Relaxed structures from a DFT study of the etch step (*N)2SiF2 + H2O(g) → (*N)SiF2(OH) + *NH (H2O breaking the Si-N back bond; once the site has reacted with 1 HF; the site also has a dative bond to *NH2) on β-Si3N4(0001) with 6.0 OH and 6.0 NH per nm²

They can include metastable forms, forms that only their symmetry keeps from distorting, and reference structures, such as a clean host or a free molecule. Many lattices were held, and may come from another functional. Learned potentials proposed many of the starting structures, and made any amorphous part.

A slab (2 F, 38 H, 60 N, 9 O and 45 Si atoms), relaxed in r2SCAN+rVV10 with the first 60 atoms held:
154
Lattice="13.1581 0 0 -6.5791 11.3953 0 0 0 22.5" pbc="T T F"
H 10.907 0.976 6
H 6.859 1.361 6
H 1.971 1.461 6
H 4.328 4.775 6
H 0.28 5.159 6
H 8.55 5.26 6
H -2.251 8.573 6
H 6.859 8.958 6
H 1.971 9.058 6
H 4.546 1.866 6.36
H -0.657 2.727 6.36
H 9.269 3.005 6.359
H -2.033 5.664 6.36
H 5.922 6.525 6.36
H 2.689 6.803 6.359
H 4.546 9.463 6.36
H -0.657 10.323 6.36
H -3.89 10.602 6.359
N 8.772 0 7.197
Si 10.487 0.212 7.197
Si 7.731 1.379 7.197
Si 1.52 2.207 7.197
N -0.203 2.392 7.197
N 4.609 2.426 7.197
N 8.752 2.779 7.197
N 2.193 3.798 7.197
Si 3.908 4.011 7.197
Si 1.152 5.177 7.197
Si 8.099 6.006 7.197
N -1.97 6.225 7.197
N 6.376 6.191 7.197
N 2.173 6.577 7.197
N -4.386 7.597 7.197
Si -2.672 7.809 7.197
Si 7.731 8.975 7.197
Si 1.52 9.804 7.197
N -0.203 9.989 7.197
N 4.609 10.023 7.197
N -4.406 10.375 7.197
N 4.386 0 8.649
N 10.985 1.02 8.649
N 1.97 1.372 8.649
N 6.783 1.406 8.649
Si 5.059 1.591 8.649
Si -1.152 2.42 8.649
Si 9.251 3.586 8.649
N -2.193 3.799 8.649
N 4.406 4.818 8.649
N 0.203 5.205 8.649
N 8.549 5.171 8.649
Si -1.52 5.389 8.649
Si 5.427 6.218 8.649
Si 2.672 7.384 8.649
N 4.386 7.597 8.649
N -2.173 8.617 8.649
N 1.97 8.969 8.649
N 6.782 9.003 8.649
Si 5.059 9.188 8.649
Si -1.152 10.017 8.649
Si -3.908 11.183 8.649
N 8.767 0.002 10.108
Si 10.486 0.196 10.093
Si 7.739 1.393 10.096
Si 1.501 2.212 10.095
N -0.225 2.403 10.1
N 4.629 2.421 10.094
N 8.766 2.793 10.1
Si 3.917 3.998 10.106
Si 1.162 5.19 10.112
Si 8.086 6.005 10.096
N -1.941 6.208 10.108
N 6.359 6.186 10.096
N 2.184 6.592 10.099
N -4.379 7.589 10.115
Si -2.658 7.794 10.102
Si 7.745 8.98 10.095
Si 1.501 9.811 10.092
N -0.222 9.993 10.099
N 4.617 10.01 10.096
N -4.382 10.371 10.094
N 2.196 3.801 10.17
N 10.976 0.993 11.54
N 2.01 1.341 11.457
N 6.795 1.435 11.546
N 8.53 5.175 11.545
Si 2.678 7.426 11.544
N 1.942 8.98 11.541
N 6.808 9.012 11.544
Si 5.075 1.585 11.552
Si -1.181 2.396 11.559
Si 9.245 3.603 11.565
N 4.399 4.81 11.565
N 0.248 5.205 11.595
Si -1.49 5.379 11.572
Si 5.417 6.223 11.555
N 4.395 7.614 11.647
N -2.153 8.589 11.552
Si 5.093 9.202 11.563
Si -1.156 9.998 11.57
Si -3.896 11.175 11.559
N -2.19 3.801 11.663
N -2.176 11.389 11.672
H 2.229 1.961 12.23
N 4.521 2.456 12.935
N 6.434 6.255 12.945
N 2.222 6.554 12.949
Si 10.451 0.228 13.018
Si 7.722 1.361 13.012
N -0.309 2.334 13.021
N 8.746 2.739 12.973
Si 8.132 6.031 13.004
N -2.015 6.241 12.977
Si -2.684 7.839 13.028
Si 7.741 8.972 13.017
Si 1.538 9.813 13.012
N -0.164 9.998 12.976
N 4.573 10.059 12.96
N -4.431 10.351 12.953
H 0.479 1.712 13.131
Si 3.956 4.069 13.07
Si 1.178 5.214 13.074
N -4.376 7.606 13.137
N 2.175 11.394 13.12
H 4.167 1.807 13.632
H 9.519 2.62 13.632
H -0.284 3.135 13.634
N 2.264 3.935 13.555
H -2.534 5.623 13.606
H 3.001 6.489 13.605
H 6.138 6.984 13.598
H -0.476 10.705 13.643
H 4.157 9.432 13.65
H -3.87 10.517 13.782
H 5.475 5.258 14.107
H -0.675 5.869 14.053
H 11.705 1.548 14.189
H 8.467 4.238 14.219
O 10.846 1.094 14.337
O 6.749 1.306 14.324
O 4.578 4.922 14.307
O 8.646 5.191 14.305
O 0.118 5.335 14.319
H 1.87 8.052 14.282
O -2.204 8.661 14.345
O 6.764 8.895 14.324
H -1.288 8.975 14.271
O 2.076 8.998 14.321
H 6.097 9.597 14.335
H 6.094 2.016 14.369
F 2.03 1.436 14.548
Si 2.06 2.98 14.972
H 0.321 4.126 15.642
O 0.743 3.269 15.832
F 3.368 3.01 15.856

A slab (2 F, 38 H, 60 N, 9 O and 45 Si atoms), relaxed in r2SCAN+rVV10 with the first 60 atoms held:
154
Lattice="13.1581 0 0 -6.5791 11.3953 0 0 0 22.5" pbc="T T F"
H 10.907 0.976 6
H 6.859 1.361 6
H 1.971 1.461 6
H 4.328 4.775 6
H 0.28 5.159 6
H 8.55 5.26 6
H -2.251 8.573 6
H 6.859 8.958 6
H 1.971 9.058 6
H 4.546 1.866 6.36
H -0.657 2.727 6.36
H 9.269 3.005 6.359
H -2.033 5.664 6.36
H 5.922 6.525 6.36
H 2.689 6.803 6.359
H 4.546 9.463 6.36
H -0.657 10.323 6.36
H -3.89 10.602 6.359
N 8.772 0 7.197
Si 10.487 0.212 7.197
Si 7.731 1.379 7.197
Si 1.52 2.207 7.197
N -0.203 2.392 7.197
N 4.609 2.426 7.197
N 8.752 2.779 7.197
N 2.193 3.798 7.197
Si 3.908 4.011 7.197
Si 1.152 5.177 7.197
Si 8.099 6.006 7.197
N -1.97 6.225 7.197
N 6.376 6.191 7.197
N 2.173 6.577 7.197
N -4.386 7.597 7.197
Si -2.672 7.809 7.197
Si 7.731 8.975 7.197
Si 1.52 9.804 7.197
N -0.203 9.989 7.197
N 4.609 10.023 7.197
N -4.406 10.375 7.197
N 4.386 0 8.649
N 10.985 1.02 8.649
N 1.97 1.372 8.649
N 6.783 1.406 8.649
Si 5.059 1.591 8.649
Si -1.152 2.42 8.649
Si 9.251 3.586 8.649
N -2.193 3.799 8.649
N 4.406 4.818 8.649
N 0.203 5.205 8.649
N 8.549 5.171 8.649
Si -1.52 5.389 8.649
Si 5.427 6.218 8.649
Si 2.672 7.384 8.649
N 4.386 7.597 8.649
N -2.173 8.617 8.649
N 1.97 8.969 8.649
N 6.782 9.003 8.649
Si 5.059 9.188 8.649
Si -1.152 10.017 8.649
Si -3.908 11.183 8.649
N 8.769 0.004 10.108
Si 10.489 0.198 10.095
Si 7.741 1.395 10.094
Si 1.5 2.211 10.096
N -0.224 2.402 10.099
N 4.627 2.419 10.09
N 8.765 2.796 10.1
Si 3.918 3.997 10.108
Si 1.163 5.19 10.109
Si 8.084 6.005 10.097
N -1.942 6.208 10.107
N 6.355 6.187 10.1
N 2.184 6.594 10.1
N -4.382 7.589 10.116
Si -2.66 7.792 10.101
Si 7.742 8.981 10.097
Si 1.503 9.814 10.091
N -0.22 9.989 10.098
N 4.616 10.009 10.097
N -4.386 10.372 10.095
N 2.197 3.8 10.173
N 10.981 0.994 11.541
N 2.009 1.34 11.462
N 6.794 1.433 11.541
Si 5.073 1.568 11.538
N 8.523 5.176 11.548
Si 2.671 7.43 11.547
N 1.946 8.989 11.541
N 6.807 9.022 11.549
Si -1.176 2.399 11.563
Si 9.246 3.606 11.565
N 4.398 4.807 11.574
N 0.246 5.202 11.583
Si -1.49 5.38 11.574
Si 5.413 6.222 11.56
N -2.157 8.584 11.552
Si 5.089 9.203 11.566
Si -1.154 9.987 11.567
Si -3.896 11.172 11.56
N -2.19 3.802 11.66
N 4.39 7.613 11.653
N -2.176 11.375 11.661
H 2.235 1.969 12.228
N 4.501 2.425 12.91
Si 10.454 0.233 13.021
Si 7.72 1.365 13.008
N -0.301 2.353 13.022
N 8.748 2.741 12.97
Si 8.127 6.032 13.007
N -2.019 6.24 12.973
N 6.423 6.246 12.958
N 2.188 6.572 12.952
Si -2.687 7.83 13.026
Si 7.738 8.981 13.024
Si 1.539 9.818 13.014
N -0.164 9.997 12.975
N 4.565 10.058 12.963
N -4.429 10.367 12.973
N 8.754 0.006 13.129
H 0.504 1.756 13.13
Si 3.961 4.039 13.066
Si 1.169 5.208 13.061
N -4.383 7.612 13.139
H 4.1 1.818 13.62
H 9.523 2.619 13.628
H -0.265 3.159 13.631
N 2.278 3.956 13.571
H -2.51 5.618 13.62
H 2.951 6.525 13.626
H 6.128 6.978 13.609
H -0.479 10.706 13.638
H 4.145 9.433 13.651
H -3.782 10.435 13.755
H 5.514 5.187 14.12
H 11.716 1.569 14.164
H 5.99 1.974 14.197
H 8.466 4.236 14.214
H -0.644 5.782 14.168
O 10.862 1.104 14.331
O 6.717 1.339 14.3
O 4.637 4.806 14.342
O 0.133 5.209 14.32
O 8.634 5.191 14.31
H 1.837 8.075 14.323
O -2.218 8.672 14.337
O 6.756 8.898 14.327
H -1.298 8.974 14.271
O 2.076 9.014 14.33
H 6.083 9.595 14.334
Si 2.163 3.489 15.228
F 0.828 2.698 15.513
O 3.353 2.44 15.593
H 4.109 2.807 16.062
F 2.228 4.707 16.227

A slab (2 F, 38 H, 60 N, 9 O and 45 Si atoms), relaxed in r2SCAN+rVV10 with the first 60 atoms held:
154
Lattice="13.1581 0 0 -6.5791 11.3953 0 0 0 22.5" pbc="T T F"
H 10.907 0.976 6
H 6.859 1.361 6
H 1.971 1.461 6
H 4.328 4.775 6
H 0.28 5.159 6
H 8.55 5.26 6
H -2.251 8.573 6
H 6.859 8.958 6
H 1.971 9.058 6
H 4.546 1.866 6.36
H -0.657 2.727 6.36
H 9.268 3.005 6.359
H -2.033 5.664 6.36
H 5.922 6.525 6.36
H 2.69 6.803 6.359
H 4.546 9.463 6.36
H -0.657 10.323 6.36
H -3.89 10.602 6.359
N 8.772 0 7.197
Si 10.487 0.212 7.197
Si 7.731 1.378 7.197
Si 1.52 2.207 7.197
N -0.203 2.392 7.197
N 4.609 2.426 7.197
N 8.752 2.779 7.197
N 2.193 3.798 7.197
Si 3.908 4.011 7.197
Si 1.152 5.177 7.197
Si 8.099 6.006 7.197
N -1.97 6.225 7.197
N 6.376 6.19 7.197
N 2.173 6.577 7.197
N -4.386 7.597 7.197
Si -2.672 7.809 7.197
Si 7.731 8.975 7.197
Si 1.52 9.804 7.197
N -0.203 9.989 7.197
N 4.609 10.023 7.197
N -4.406 10.375 7.197
N 4.386 0 8.649
N 10.985 1.02 8.649
N 1.97 1.372 8.649
N 6.782 1.406 8.649
Si 5.059 1.591 8.649
Si -1.152 2.42 8.649
Si 9.251 3.586 8.649
N -2.193 3.798 8.649
N 4.406 4.818 8.649
N 0.203 5.205 8.649
N 8.549 5.171 8.649
Si -1.52 5.39 8.649
Si 5.427 6.218 8.649
Si 2.672 7.384 8.649
N 4.386 7.597 8.649
N -2.173 8.617 8.649
N 1.97 8.969 8.649
N 6.782 9.003 8.649
Si 5.059 9.188 8.649
Si -1.152 10.017 8.649
Si -3.908 11.183 8.649
Si 10.494 0.19 10.096
Si 7.743 1.382 10.089
N -0.224 2.411 10.096
N 4.619 2.417 10.091
N 8.764 2.782 10.089
Si 3.907 3.993 10.096
Si 1.165 5.171 10.094
Si 8.08 6.011 10.097
N -1.961 6.212 10.09
N 6.354 6.191 10.098
N 2.184 6.581 10.095
N -4.381 7.594 10.12
Si -2.661 7.801 10.099
Si 7.749 8.991 10.095
Si 1.498 9.808 10.093
N -0.221 9.998 10.097
N 4.626 10.008 10.104
N -4.382 10.383 10.09
N 2.199 11.391 10.113
Si 1.504 2.162 10.187
N 2.19 3.774 10.179
N 6.812 1.424 11.537
Si 5.092 1.591 11.543
Si -1.231 2.434 11.482
Si 9.214 3.606 11.547
N 4.386 4.813 11.542
N 0.219 5.202 11.549
N 8.488 5.16 11.546
Si -1.513 5.397 11.547
Si 2.674 7.419 11.541
N -2.126 8.565 11.548
N 1.936 8.975 11.541
N 6.811 8.997 11.544
N 4.395 0.016 11.628
N 10.993 0.993 11.561
N 10.928 3.821 11.604
Si 5.41 6.21 11.559
N 4.389 7.604 11.649
Si 5.102 9.183 11.565
Si -1.175 10.005 11.56
Si -3.912 11.189 11.574
N 1.841 1.317 11.666
N 4.629 2.474 12.941
N -4.248 10.145 12.865
Si 10.464 0.189 13.012
Si 7.73 1.35 13.005
N -0.316 2.54 12.978
N 8.77 2.714 12.951
Si 3.923 4.018 13.005
Si 1.162 5.209 13
Si 8.095 5.979 13.026
N -2.017 6.226 12.961
N 6.393 6.205 12.973
N 2.193 6.561 12.95
Si -2.697 7.819 13.02
Si 7.768 8.915 13.002
Si 1.522 9.81 13.009
N -0.176 10.019 12.967
N 4.555 10.019 12.97
N 2.189 11.386 13.127
N 8.774 7.531 13.156
N 2.196 3.82 13.304
Si 1.263 1.652 13.422
H -0.313 3.486 13.369
H 4.092 1.838 13.536
F 0.353 0.277 13.603
H 9.511 2.691 13.649
H -2.504 5.603 13.608
H 2.974 6.453 13.6
H 6.103 6.936 13.626
H 4.085 9.385 13.617
H -0.487 10.723 13.639
H -0.954 2.08 13.652
H -3.739 10.363 13.713
F 2.706 1.056 14.052
H 6.001 1.944 14.188
H -0.595 5.792 14.155
H 6.119 9.602 14.24
O 10.928 1.068 14.334
O 6.752 1.332 14.309
H 2.093 3.704 14.325
H 8.369 4.187 14.263
O 4.369 4.876 14.327
O 8.598 5.127 14.326
O 0.161 5.185 14.287
H 5.288 5.188 14.261
H 1.86 8.04 14.253
H -1.285 8.946 14.252
O 6.78 8.895 14.303
O 2.052 8.989 14.319
O -2.189 8.606 14.353
H 11.662 0.712 14.853
O 0.911 2.267 15.003
H 1.443 1.839 15.678

A slab (2 F, 38 H, 60 N, 9 O and 45 Si atoms), relaxed in r2SCAN+rVV10 with the first 60 atoms held:
154
Lattice="13.1581 0 0 -6.5791 11.3953 0 0 0 22.5" pbc="T T F"
H 10.907 0.976 6
H 6.859 1.361 6
H 1.971 1.461 6
H 4.328 4.775 6
H 0.28 5.159 6
H 8.55 5.26 6
H -2.251 8.573 6
H 6.859 8.958 6
H 1.971 9.058 6
H 4.546 1.866 6.36
H -0.657 2.727 6.36
H 9.269 3.005 6.359
H -2.033 5.664 6.36
H 5.922 6.525 6.36
H 2.689 6.803 6.359
H 4.546 9.463 6.36
H -0.657 10.323 6.36
H -3.89 10.602 6.359
N 8.772 0 7.197
Si 10.487 0.212 7.197
Si 7.731 1.379 7.197
Si 1.52 2.207 7.197
N -0.203 2.392 7.197
N 4.609 2.426 7.197
N 8.752 2.779 7.197
N 2.193 3.798 7.197
Si 3.908 4.011 7.197
Si 1.152 5.177 7.197
Si 8.099 6.006 7.197
N -1.97 6.225 7.197
N 6.376 6.191 7.197
N 2.173 6.577 7.197
N -4.386 7.597 7.197
Si -2.672 7.809 7.197
Si 7.731 8.975 7.197
Si 1.52 9.804 7.197
N -0.203 9.989 7.197
N 4.609 10.023 7.197
N -4.406 10.375 7.197
N 4.386 0 8.649
N 10.985 1.02 8.649
N 1.97 1.372 8.649
N 6.783 1.406 8.649
Si 5.059 1.591 8.649
Si -1.152 2.42 8.649
Si 9.251 3.586 8.649
N -2.193 3.799 8.649
N 4.406 4.818 8.649
N 0.203 5.205 8.649
N 8.549 5.171 8.649
Si -1.52 5.389 8.649
Si 5.427 6.218 8.649
Si 2.672 7.384 8.649
N 4.386 7.597 8.649
N -2.173 8.617 8.649
N 1.97 8.969 8.649
N 6.782 9.003 8.649
Si 5.059 9.188 8.649
Si -1.152 10.017 8.649
Si -3.908 11.183 8.649
N 8.767 0.001 10.115
Si 10.486 0.2 10.095
Si 7.737 1.392 10.096
Si 1.503 2.214 10.094
N -0.223 2.403 10.097
N 4.631 2.42 10.095
N 8.765 2.791 10.098
Si 3.916 3.998 10.11
Si 1.16 5.19 10.113
Si 8.085 6.005 10.095
N -1.945 6.206 10.107
N 6.357 6.186 10.097
N 2.184 6.592 10.096
N -4.38 7.588 10.117
Si -2.659 7.792 10.101
Si 7.746 8.98 10.094
Si 1.502 9.809 10.093
N -0.22 9.991 10.099
N 4.618 10.012 10.098
N -4.378 10.367 10.093
N 2.196 3.804 10.166
N 2.013 1.338 11.448
N 10.973 1.003 11.549
N 6.794 1.432 11.547
N 8.528 5.174 11.544
Si 2.674 7.414 11.547
N 1.946 8.978 11.542
N 6.808 9.011 11.542
Si 5.069 1.584 11.554
Si -1.161 2.406 11.562
Si 9.248 3.605 11.556
N 4.403 4.803 11.572
N 0.242 5.211 11.587
Si -1.489 5.377 11.571
Si 5.415 6.217 11.557
N 4.392 7.61 11.649
N -2.153 8.586 11.552
Si 5.094 9.193 11.557
Si -1.157 9.995 11.568
Si -3.897 11.176 11.557
N -2.191 3.799 11.661
N -2.175 11.385 11.67
H 2.105 1.935 12.263
N 4.531 2.447 12.949
N 6.435 6.257 12.943
N 2.212 6.536 12.943
N -4.433 10.349 12.948
Si 10.458 0.219 12.998
Si 7.722 1.359 13.008
N -0.188 2.405 12.96
N 8.752 2.734 12.963
Si 8.131 6.03 13.002
N -2.019 6.239 12.973
Si -2.683 7.835 13.028
Si 7.742 8.969 13.015
Si 1.536 9.805 13.011
N -0.162 9.997 12.975
N 4.573 10.05 12.963
H 0.317 1.537 13.104
Si 3.957 4.062 13.084
Si 1.162 5.183 13.073
N -4.376 7.605 13.142
N 2.181 11.39 13.14
N 2.272 3.932 13.548
H 4.123 1.797 13.616
H 9.53 2.648 13.617
H -2.522 5.619 13.612
H 2.989 6.464 13.599
H 6.136 6.981 13.6
H 4.123 9.416 13.626
H -0.478 10.7 13.644
H -0.735 2.564 13.799
H -3.889 10.535 13.785
H 5.49 5.24 14.113
H -0.662 5.89 14.068
H 8.44 4.234 14.209
O 10.928 1.105 14.311
O 6.761 1.318 14.329
H 6.057 1.984 14.318
O 4.594 4.908 14.318
O 8.636 5.182 14.304
O 0.131 5.366 14.335
H 1.887 8.038 14.263
O -2.202 8.656 14.346
O 6.759 8.903 14.319
H -1.284 8.961 14.276
O 2.08 8.989 14.318
H 6.072 9.587 14.284
F 1.995 1.394 14.502
Si 1.992 2.94 14.922
H 10.505 0.841 15.135
H 0.248 4.079 15.527
F 3.288 2.963 15.835
O 0.678 3.24 15.784

A slab (2 F, 38 H, 60 N, 9 O and 45 Si atoms), relaxed in r2SCAN+rVV10 with the first 60 atoms held:
154
Lattice="13.1581 0 0 -6.5791 11.3953 0 0 0 22.5" pbc="T T F"
H 10.907 0.976 6
H 6.859 1.361 6
H 1.971 1.461 6
H 4.328 4.775 6
H 0.28 5.159 6
H 8.55 5.26 6
H -2.251 8.573 6
H 6.859 8.958 6
H 1.971 9.058 6
H 4.546 1.866 6.36
H -0.657 2.727 6.36
H 9.269 3.005 6.359
H -2.033 5.664 6.36
H 5.922 6.525 6.36
H 2.689 6.803 6.359
H 4.546 9.463 6.36
H -0.657 10.323 6.36
H -3.89 10.602 6.359
N 8.772 0 7.197
Si 10.487 0.212 7.197
Si 7.731 1.379 7.197
Si 1.52 2.207 7.197
N -0.203 2.392 7.197
N 4.609 2.426 7.197
N 8.752 2.779 7.197
N 2.193 3.798 7.197
Si 3.908 4.011 7.197
Si 1.152 5.177 7.197
Si 8.099 6.006 7.197
N -1.97 6.225 7.197
N 6.376 6.191 7.197
N 2.173 6.577 7.197
N -4.386 7.597 7.197
Si -2.672 7.809 7.197
Si 7.731 8.975 7.197
Si 1.52 9.804 7.197
N -0.203 9.989 7.197
N 4.609 10.023 7.197
N -4.406 10.375 7.197
N 4.386 0 8.649
N 10.985 1.02 8.649
N 1.97 1.372 8.649
N 6.783 1.406 8.649
Si 5.059 1.591 8.649
Si -1.152 2.42 8.649
Si 9.251 3.586 8.649
N -2.193 3.799 8.649
N 4.406 4.818 8.649
N 0.203 5.205 8.649
N 8.549 5.171 8.649
Si -1.52 5.389 8.649
Si 5.427 6.218 8.649
Si 2.672 7.384 8.649
N 4.386 7.597 8.649
N -2.173 8.617 8.649
N 1.97 8.969 8.649
N 6.782 9.003 8.649
Si 5.059 9.188 8.649
Si -1.152 10.017 8.649
Si -3.908 11.183 8.649
N 8.767 0.003 10.116
Si 10.487 0.201 10.095
Si 7.737 1.395 10.095
Si 1.501 2.213 10.096
N -0.224 2.402 10.097
N 4.629 2.42 10.093
N 8.767 2.792 10.099
Si 3.913 3.997 10.106
Si 1.159 5.19 10.114
Si 8.085 6.003 10.097
N -1.945 6.206 10.107
N 6.357 6.186 10.099
N 2.184 6.592 10.095
N 8.777 7.586 10.116
Si -2.66 7.791 10.101
Si 7.747 8.979 10.093
Si 1.501 9.81 10.092
N -0.221 9.99 10.1
N 4.617 10.012 10.097
N -4.378 10.366 10.093
N 2.195 3.803 10.165
N 2.008 1.336 11.45
N 6.793 1.434 11.545
Si 5.067 1.579 11.548
N 8.522 5.171 11.547
Si 2.673 7.416 11.544
N 1.947 8.981 11.541
N 6.806 9.011 11.542
N 10.976 1 11.55
Si -1.158 2.404 11.566
Si 9.252 3.605 11.559
N 4.402 4.805 11.571
N 0.242 5.211 11.588
Si -1.487 5.38 11.575
Si 5.415 6.22 11.557
N 4.392 7.611 11.648
N -2.161 8.587 11.552
Si 5.093 9.194 11.556
Si -1.161 9.991 11.568
Si -3.901 11.175 11.559
N -2.187 3.799 11.662
N -2.178 11.382 11.668
H 2.025 1.915 12.283
N 4.523 2.436 12.943
N 2.211 6.54 12.938
Si 10.458 0.22 13
Si 7.72 1.359 13.006
N -0.185 2.399 12.962
N 8.756 2.731 12.964
Si 8.127 6.026 13.007
N -2.028 6.244 12.965
N 6.421 6.243 12.957
Si -2.692 7.832 13.026
Si 7.736 8.973 13.018
Si 1.534 9.806 13.01
N -0.165 9.994 12.974
N 4.57 10.049 12.963
N -4.444 10.358 12.956
Si 3.94 4.047 13.058
Si 1.152 5.193 13.083
N -4.388 7.605 13.143
N 2.179 11.391 13.141
H 0.242 1.506 13.184
N 2.263 3.932 13.541
H 4.041 1.786 13.56
H 9.535 2.642 13.616
H -2.481 5.622 13.636
H 2.979 6.486 13.605
H 6.136 6.989 13.597
H 4.114 9.415 13.621
H -0.48 10.698 13.643
H -0.689 2.705 13.787
H -3.885 10.53 13.786
H 5.49 5.222 14.099
H 6 1.949 14.239
H 8.442 4.227 14.207
H -0.61 5.909 14.16
O 10.932 1.099 14.313
O 6.743 1.326 14.315
O 4.606 4.855 14.327
O 8.621 5.178 14.312
H 1.866 8.043 14.273
O -2.219 8.661 14.344
O 6.746 8.902 14.317
H -1.299 8.961 14.28
O 2.077 8.99 14.319
H 6.054 9.581 14.273
O 0.161 5.344 14.358
F 2.256 1.457 14.577
Si 2.035 3.001 14.967
H 10.498 0.841 15.134
F 0.607 2.992 15.625
H 3.787 4.01 15.855
O 3.128 3.341 16.097
